Relaxed crystal structures

NbPS (Immm), relaxed in HSE06:
{"group": "Immm", "cell": {"a": 3.479, "b": 11.786, "c": 4.688}, "sites": [["Nb", "4g", 0, 0.1223, 0], ["P", "4j", 0.5, 0, 0.2645], ["S", "4h", 0, 0.2133, 0.5]]}

Cu3PS4 (I-42m), relaxed in HSE06:
{"group": "I-42m", "cell": {"a": 5.241, "c": 10.249}, "sites": [["P", "2a", 0, 0, 0], ["Cu", "2b", 0, 0, 0.5], ["Cu", "4d", 0, 0.5, 0.25], ["S", "8i", 0.2273, 0.2273, 0.1178]]}

B2PS (P-3m1), relaxed in HSE06:
{"group": "P-3m1", "cell": {"a": 3.135, "c": 12.98}, "sites": [["B", "2c", 0, 0, 0.0678], ["P", "2d", "1/3", "2/3", 0.1179], ["B", "2d", "1/3", "2/3", 0.2668], ["S", "2d", "2/3", "1/3", 0.3287]]}

B5PS4 (P3m1), relaxed in HSE06:
{"group": "P3m1", "cell": {"a": 3.081, "c": 18.16}, "sites": [["S", "1b", "1/3", "2/3", 0], ["B", "1a", 0, 0, 0.0456], ["B", "1a", 0, 0, 0.1402], ["P", "1c", "2/3", "1/3", 0.1766], ["B", "1c", "2/3", "1/3", 0.283], ["S", "1b", "1/3", "2/3", 0.3279], ["S", "1c", "2/3", "1/3", 0.5724], ["B", "1b", "1/3", "2/3", 0.6175], ["B", "1b", "1/3", "2/3", 0.7111], ["S", "1a", 0, 0, 0.7561]]}

BS (P-3m1), relaxed in HSE06:
{"group": "P-3m1", "cell": {"a": 3.043, "c": 8.061}, "sites": [["B", "2c", 0, 0, 0.1055], ["S", "2d", "1/3", "2/3", 0.208]]}

Pt4Si3P2S3 (R3), relaxed in HSE06:
{"group": "R3", "cell": {"a": 8.107, "c": 10.044}, "sites": [["Pt", "3a", 0, 0, 0], ["Pt", "9b", 0.1591, 0.334, 0.3401], ["P", "3a", 0, 0, 0.3988], ["P", "3a", 0, 0, 0.6178], ["Si", "9b", 0.9044, 0.3131, 0.2076], ["S", "9b", 0.0904, 0.6832, 0.8024]]}

Pt2BPS2 (P21), relaxed in HSE06:
{"group": "P2_1", "cell": {"a": 5.584, "b": 5.553, "c": 5.576, "beta": 90.55}, "sites": [["Pt", "2a", -0.0223, 0, 0.7452], ["Pt", "2a", 0.5058, 0.0274, 0.2238], ["B", "2a", 0.4084, 0.4081, 0.145], ["S", "2a", 0.5959, 0.611, 0.3484], ["P", "2a", 0.1139, 0.6171, 0.6479], ["S", "2a", 0.8855, 0.4008, 0.8656]]}
